Relaxed structures: Fm-3m ScSe(100) on Pm-3n Nb3Au(100)

9 cells of ScSe(100) on 5 of Nb3Au(100), with [01-1] along [012]; the film is strained by +0.6% and +0.6% in the plane and +0.1% along its normal. The learned potential PET-MAD placed the film on the substrate, for up to three pairs of terminations. DFT then relaxed up to 6 Å on each side of the interface, with the rest of the substrate held and the rest of the film rigid, and the same atoms of each slab alone.

The interface (25 Au, 75 Nb, 45 Sc and 45 Se atoms), relaxed in r2SCAN+rVV10:
190
Lattice="5.2034 10.4067 0 -10.4067 5.2034 0 0 0 38.4" pbc="T T F"
Nb -0.01 2.581 6.737
Nb -5.213 7.784 6.737
Nb -0.01 7.784 6.737
Nb -5.213 12.987 6.737
Nb -0.01 12.987 6.737
Au -5.196 5.185 7.774
Au 0.007 5.185 7.774
Au -5.196 10.388 7.774
Au 0.007 10.388 7.774
Au -5.196 15.592 7.774
Nb -2.601 1.326 7.957
Nb -2.597 3.86 7.952
Nb -7.804 6.529 7.957
Nb -2.601 6.529 7.957
Nb 2.603 6.529 7.957
Nb -7.8 9.064 7.952
Nb -2.597 9.064 7.952
Nb 2.606 9.064 7.952
Nb -2.601 11.732 7.957
Nb -2.597 14.267 7.952
Nb 0.004 2.588 9.161
Nb -5.2 7.791 9.161
Nb 0.004 7.791 9.161
Nb -5.2 12.995 9.161
Nb 0.004 12.995 9.161
Nb -9.104 5.195 10.443
Nb -6.503 5.197 10.44
Nb -3.901 5.195 10.443
Nb -1.299 5.197 10.44
Nb 1.302 5.195 10.443
Nb -6.503 10.4 10.44
Nb -3.901 10.398 10.443
Nb -1.299 10.4 10.44
Nb 1.302 10.398 10.443
Nb 3.904 10.4 10.44
Au -2.599 2.594 10.505
Au -7.802 7.797 10.505
Au -2.599 7.797 10.505
Au 2.605 7.797 10.505
Au -2.599 13.001 10.505
Nb -5.203 2.602 11.775
Nb 0 2.602 11.775
Nb -5.203 7.805 11.775
Nb 0 7.805 11.775
Nb -5.203 13.008 11.775
Au 0 0 13.076
Nb -2.602 1.301 13.076
Nb -7.805 3.903 13.076
Nb -2.602 3.903 13.076
Au -5.203 5.203 13.076
Au 0 5.203 13.076
Nb -7.805 6.504 13.076
Nb -2.602 6.504 13.076
Nb 2.602 6.504 13.076
Nb -7.805 9.106 13.076
Nb -2.602 9.106 13.076
Nb 2.602 9.106 13.076
Au -5.203 10.407 13.076
Au 0 10.407 13.076
Nb -2.602 11.708 13.076
Nb -0.01 2.599 14.405
Nb -5.203 7.8 14.393
Nb 0.012 7.801 14.401
Nb -5.212 13.008 14.377
Nb -0.003 13 14.376
Au -2.605 2.629 15.643
Nb -3.903 5.203 15.639
Nb -1.319 5.22 15.596
Nb 1.309 5.17 15.598
Nb -6.519 10.407 15.627
Au -2.614 12.996 15.606
Nb -9.097 5.207 15.707
Nb -6.522 5.184 15.675
Au -7.812 7.732 15.671
Au 2.594 7.784 15.659
Au -2.594 7.862 15.661
Nb -3.903 10.399 15.68
Nb -1.324 10.387 15.697
Nb 1.306 10.406 15.692
Nb 3.89 10.399 15.671
Nb -5.204 7.786 17.012
Nb -5.178 12.984 17.017
Nb -0.05 13.008 17.001
Nb -0.093 2.523 17.084
Nb 0.077 7.865 17.072
Nb -2.477 6.475 18.04
Nb -7.806 3.923 18.129
Au -0.002 5.184 18.071
Nb -7.925 9.097 18.056
Au -5.325 10.344 18.15
Nb -2.639 11.649 18.123
Nb 2.314 11.708 18.118
Au -5.118 5.218 18.164
Au -10.326 5.26 18.243
Nb 2.881 9.034 18.206
Au -0.128 10.325 18.248
Nb -2.578 3.836 18.28
Nb 2.545 6.541 18.26
Nb -7.705 6.565 18.45
Nb -2.759 9.002 18.46
Sc -5.189 3.113 20.012
Sc -5.254 12.25 20.121
Sc -1.469 1.703 20.62
Se 1.1 2.568 20.603
Se -1.163 7.663 20.579
Se -2.623 12.931 20.617
Sc -0.053 5.105 20.705
Sc -3.72 6.643 20.704
Sc 1.414 8.479 20.664
Sc -6.714 8.73 20.733
Se -6.3 5.952 20.766
Se 2.574 6.013 20.849
Se -4.156 9.45 20.787
Se 4.099 9.402 20.816
Se 1.05 11.188 20.805
Se -2.641 4.148 20.884
Sc -8.909 5.076 20.862
Sc -1.566 10.365 20.872
Sc 0.914 2.474 23.373
Se -5.238 3.364 23.406
Se -0.027 5.092 23.447
Sc -0.97 7.707 23.362
Se -5.224 12.021 23.389
Sc -2.63 12.902 23.426
Se -1.715 1.633 23.455
Sc -2.613 4.23 23.496
Se -8.745 5.064 23.515
Sc -6.193 5.958 23.457
Sc 2.56 5.952 23.481
Se -3.547 6.796 23.459
Se 1.659 8.546 23.465
Se -6.913 8.589 23.468
Sc -4.27 9.425 23.468
Sc 4.273 9.423 23.481
Se -1.72 10.325 23.52
Sc 0.874 11.165 23.478
Sc -1.762 1.622 26.181
Se 0.84 2.489 26.181
Sc -5.231 3.356 26.181
Se -2.629 4.223 26.181
Sc -8.7 5.091 26.181
Sc -0.028 5.091 26.181
Se -6.098 5.958 26.181
Se 2.574 5.958 26.181
Sc -3.497 6.825 26.181
Se -0.895 7.692 26.181
Sc -6.966 8.56 26.181
Sc 1.707 8.56 26.181
Se -4.364 9.427 26.181
Se 4.309 9.427 26.181
Sc -1.762 10.294 26.181
Se 0.84 11.161 26.181
Sc -5.231 12.028 26.181
Se -2.629 12.896 26.181
Se -1.767 1.612 28.828
Se -5.236 3.347 28.828
Se -8.705 5.081 28.828
Se -0.033 5.081 28.828
Se -3.502 6.816 28.828
Se -6.971 8.55 28.828
Se 1.702 8.55 28.828
Se -1.767 10.284 28.828
Se -5.236 12.019 28.828
Sc 0.835 2.479 28.962
Sc -2.634 4.213 28.962
Sc -6.103 5.948 28.962
Sc 2.57 5.948 28.962
Sc -0.899 7.682 28.962
Sc -4.368 9.416 28.962
Sc 4.304 9.416 28.962
Sc 0.835 11.151 28.962
Sc -2.634 12.885 28.962
Sc -1.769 1.614 31.392
Sc -5.238 3.348 31.392
Sc -8.707 5.083 31.392
Sc -0.035 5.083 31.392
Sc -3.504 6.817 31.392
Sc -6.973 8.552 31.392
Sc 1.7 8.552 31.392
Sc -1.769 10.286 31.392
Sc -5.238 12.02 31.392
Se 0.833 2.48 31.74
Se -2.636 4.214 31.74
Se -6.105 5.949 31.74
Se 2.567 5.949 31.74
Se -0.902 7.683 31.74
Se -4.37 9.418 31.74
Se 4.302 9.418 31.74
Se 0.833 11.152 31.74
Se -2.636 12.887 31.74

The strained slab of Fm-3m ScSe(100) alone (45 Sc and 45 Se atoms), relaxed in r2SCAN+rVV10:
90
Lattice="5.2034 10.4067 0 -10.4067 5.2034 0 0 0 25.6" pbc="T T F"
Se 0.847 2.449 7.153
Se -2.622 4.184 7.152
Se -6.091 5.919 7.152
Se 2.581 5.918 7.152
Se -0.887 7.653 7.153
Se -4.356 9.387 7.153
Se 4.316 9.387 7.152
Se 0.847 11.122 7.152
Se -2.622 12.856 7.152
Sc -1.755 1.582 7.591
Sc -5.224 3.317 7.591
Sc -8.692 5.051 7.591
Sc -0.02 5.051 7.591
Sc -3.489 6.786 7.591
Sc -6.958 8.52 7.591
Sc 1.714 8.521 7.591
Sc -1.754 10.255 7.591
Sc -5.224 11.989 7.591
Sc 0.848 2.451 9.953
Sc -2.621 4.185 9.953
Sc -6.09 5.92 9.953
Sc 2.583 5.919 9.953
Sc -0.886 7.654 9.953
Sc -4.356 9.388 9.953
Sc 4.316 9.388 9.953
Sc 0.848 11.123 9.953
Sc -2.621 12.857 9.953
Se -1.753 1.584 10.166
Se -5.223 3.318 10.166
Se -8.692 5.053 10.166
Se -0.019 5.053 10.166
Se -3.488 6.787 10.166
Se -6.957 8.521 10.166
Se 1.715 8.521 10.166
Se -1.754 10.256 10.166
Se -5.222 11.99 10.166
Sc -1.752 1.588 12.808
Se 0.85 2.455 12.808
Sc -5.221 3.323 12.808
Se -2.619 4.19 12.808
Sc -8.69 5.057 12.808
Sc -0.017 5.057 12.808
Se -6.088 5.924 12.808
Se 2.584 5.924 12.808
Sc -3.486 6.792 12.808
Se -0.885 7.659 12.808
Sc -6.955 8.526 12.808
Sc 1.717 8.526 12.808
Se -4.353 9.393 12.808
Se 4.319 9.393 12.808
Sc -1.752 10.261 12.808
Se 0.85 11.128 12.808
Sc -5.221 11.995 12.808
Se -2.619 12.862 12.808
Se -1.757 1.579 15.454
Se -5.226 3.313 15.454
Se -8.694 5.048 15.454
Se -0.022 5.048 15.454
Se -3.491 6.782 15.454
Se -6.96 8.517 15.454
Se 1.712 8.517 15.454
Se -1.757 10.251 15.454
Se -5.226 11.985 15.454
Sc 0.846 2.445 15.589
Sc -2.623 4.18 15.589
Sc -6.092 5.914 15.589
Sc 2.58 5.914 15.589
Sc -0.889 7.649 15.589
Sc -4.358 9.383 15.589
Sc 4.315 9.383 15.589
Sc 0.846 11.118 15.589
Sc -2.623 12.852 15.589
Sc -1.759 1.58 18.019
Sc -5.228 3.315 18.019
Sc -8.697 5.049 18.019
Sc -0.024 5.049 18.019
Sc -3.493 6.784 18.019
Sc -6.962 8.518 18.019
Sc 1.71 8.518 18.019
Sc -1.759 10.252 18.019
Sc -5.228 11.987 18.019
Se 0.843 2.446 18.366
Se -2.626 4.181 18.366
Se -6.095 5.915 18.366
Se 2.578 5.915 18.366
Se -0.891 7.65 18.366
Se -4.36 9.384 18.366
Se 4.312 9.384 18.366
Se 0.843 11.119 18.366
Se -2.626 12.853 18.366

The interface (25 Au, 75 Nb, 45 Sc and 45 Se atoms), relaxed in r2SCAN+rVV10:
190
Lattice="5.2034 10.4067 0 -10.4067 5.2034 0 0 0 38.4" pbc="T T F"
Au -2.601 2.583 6.939
Au -7.804 7.787 6.939
Au -2.601 7.787 6.939
Au 2.603 7.787 6.939
Au -2.601 12.99 6.939
Nb -9.168 5.186 7.055
Nb -6.447 5.188 7.061
Nb -3.965 5.186 7.055
Nb -1.243 5.188 7.061
Nb 1.238 5.186 7.055
Nb -6.447 10.392 7.061
Nb -3.965 10.39 7.055
Nb -1.243 10.392 7.061
Nb 1.238 10.39 7.055
Nb 3.96 10.392 7.061
Nb 0.001 2.594 8.077
Nb -5.202 7.797 8.077
Nb 0.001 7.797 8.077
Nb -5.202 13.001 8.077
Nb 0.001 13.001 8.077
Nb -7.809 3.907 9.484
Nb -2.605 3.907 9.484
Nb -7.806 6.502 9.491
Nb -2.602 6.502 9.491
Nb 2.601 6.502 9.491
Nb -7.809 9.11 9.484
Nb -2.605 9.11 9.484
Nb 2.598 9.11 9.484
Nb -2.602 11.705 9.491
Nb 2.601 11.705 9.491
Au -5.202 5.194 9.559
Au 0.001 5.194 9.559
Au -5.202 10.397 9.559
Au 0.001 10.397 9.559
Au -5.202 15.601 9.559
Nb -0.002 2.594 10.74
Nb -5.206 7.797 10.74
Nb -0.002 7.797 10.74
Nb -5.206 13.001 10.74
Nb -0.002 13.001 10.74
Au -2.602 2.602 12.091
Nb -9.106 5.203 12.091
Nb -6.504 5.203 12.091
Nb -3.902 5.203 12.091
Nb -1.301 5.203 12.091
Nb 1.301 5.203 12.091
Au -7.805 7.805 12.091
Au -2.602 7.805 12.091
Au 2.602 7.805 12.091
Nb -6.504 10.407 12.091
Nb -3.903 10.407 12.091
Nb -1.301 10.407 12.091
Nb 1.301 10.407 12.091
Nb 3.903 10.407 12.091
Au -2.602 13.008 12.091
Nb -5.214 7.816 13.349
Nb 0.016 7.8 13.344
Nb -5.219 13.015 13.345
Nb 0.01 12.998 13.349
Nb 0 2.602 13.36
Nb 2.56 6.474 14.598
Nb 2.643 9.135 14.598
Au -0.026 0.015 14.746
Nb -2.597 1.325 14.735
Nb -2.589 3.923 14.697
Au -5.201 5.203 14.673
Au 0.026 5.189 14.743
Nb -7.817 6.481 14.696
Nb -2.589 6.515 14.7
Nb -7.81 9.079 14.737
Au -5.154 10.431 14.67
Au -0.051 10.383 14.671
Nb -2.575 11.693 14.748
Nb -2.615 14.298 14.701
Nb -2.63 9.119 14.752
Nb -5.212 2.627 15.886
Nb -0.001 2.601 15.923
Nb -5.197 7.779 15.885
Nb -0.087 7.801 15.939
Nb -5.119 13.013 15.938
Au 2.6 7.806 17.017
Nb -6.58 10.36 17.076
Nb 1.374 10.457 17.077
Au -2.545 2.696 17.299
Nb -6.469 5.137 17.308
Nb -3.938 5.272 17.321
Au -7.866 7.711 17.299
Nb -9.156 5.061 17.366
Nb -1.254 5.346 17.356
Au -2.623 7.877 17.372
Au -2.583 12.938 17.372
Nb -3.961 10.414 17.533
Nb -1.243 10.402 17.539
Nb 1.206 5.158 17.601
Nb 3.994 10.454 17.606
Nb -5.061 2.623 18.352
Nb -0.002 2.602 18.442
Nb -5.351 7.791 18.351
Nb 0.271 8.096 18.4
Nb -5.477 12.719 18.398
Sc -6.884 10.334 20.055
Sc 1.664 10.487 20.059
Sc -3.325 8.661 20.235
Sc -1.896 12.16 20.23
Sc -2.072 3.465 20.326
Sc -5.213 5.205 20.333
Sc -8.362 6.946 20.346
Se -0.923 0.964 20.37
Se 0.907 4.248 20.369
Se -7.833 4.395 20.391
Se -2.594 6.017 20.393
Se -0.832 9.515 20.401
Se -4.388 11.305 20.409
Se 2.591 7.808 20.47
Sc -0.027 6.737 20.702
Sc -5.196 14.082 20.701
Se -4.497 2.535 20.815
Se -5.931 7.876 20.811
Se -6.953 10.416 23.143
Se 1.729 10.404 23.143
Sc -0.884 0.866 23.177
Se -1.736 3.463 23.168
Sc 0.863 4.344 23.176
Sc -7.834 4.362 23.157
Se -5.215 5.207 23.189
Sc -2.597 6.05 23.157
Se -8.691 6.95 23.173
Sc 2.59 7.808 23.185
Se -3.45 8.687 23.169
Sc -0.848 9.511 23.172
Sc -4.377 11.308 23.176
Se -1.773 12.132 23.168
Se -0.009 6.927 23.302
Se -5.218 13.893 23.301
Sc -4.33 2.607 23.356
Sc -6.097 7.808 23.354
Se -0.879 0.872 25.938
Se -4.348 2.606 25.938
Sc -1.746 3.473 25.938
Se -7.817 4.34 25.938
Se 0.855 4.34 25.938
Sc -5.215 5.208 25.938
Se -2.614 6.075 25.938
Sc -8.684 6.942 25.938
Sc -0.012 6.942 25.938
Se -6.082 7.809 25.938
Se 2.59 7.809 25.938
Sc -3.481 8.677 25.938
Se -0.879 9.544 25.938
Sc -6.95 10.411 25.938
Sc 1.723 10.411 25.938
Se -4.348 11.278 25.938
Sc -1.746 12.146 25.938
Sc -5.215 13.88 25.938
Se -1.751 3.464 28.585
Se -5.22 5.198 28.585
Se -8.689 6.933 28.585
Se -0.017 6.933 28.585
Se -3.486 8.667 28.585
Se -6.955 10.402 28.585
Se 1.718 10.402 28.585
Se -1.751 12.136 28.585
Se -5.22 13.87 28.585
Sc -0.883 0.861 28.72
Sc -4.352 2.596 28.72
Sc -7.821 4.33 28.72
Sc 0.851 4.33 28.72
Sc -2.618 6.065 28.72
Sc -6.087 7.799 28.72
Sc 2.586 7.799 28.72
Sc -0.883 9.534 28.72
Sc -4.352 11.268 28.72
Sc -1.754 3.465 31.149
Sc -5.223 5.2 31.149
Sc -8.691 6.934 31.149
Sc -0.019 6.934 31.149
Sc -3.488 8.668 31.149
Sc -6.957 10.403 31.149
Sc 1.715 10.403 31.149
Sc -1.754 12.137 31.149
Sc -5.222 13.872 31.149
Se -0.886 0.863 31.497
Se -4.355 2.597 31.497
Se -7.824 4.331 31.497
Se 0.849 4.331 31.497
Se -2.62 6.066 31.497
Se -6.089 7.8 31.497
Se 2.583 7.8 31.497
Se -0.886 9.535 31.497
Se -4.355 11.269 31.497
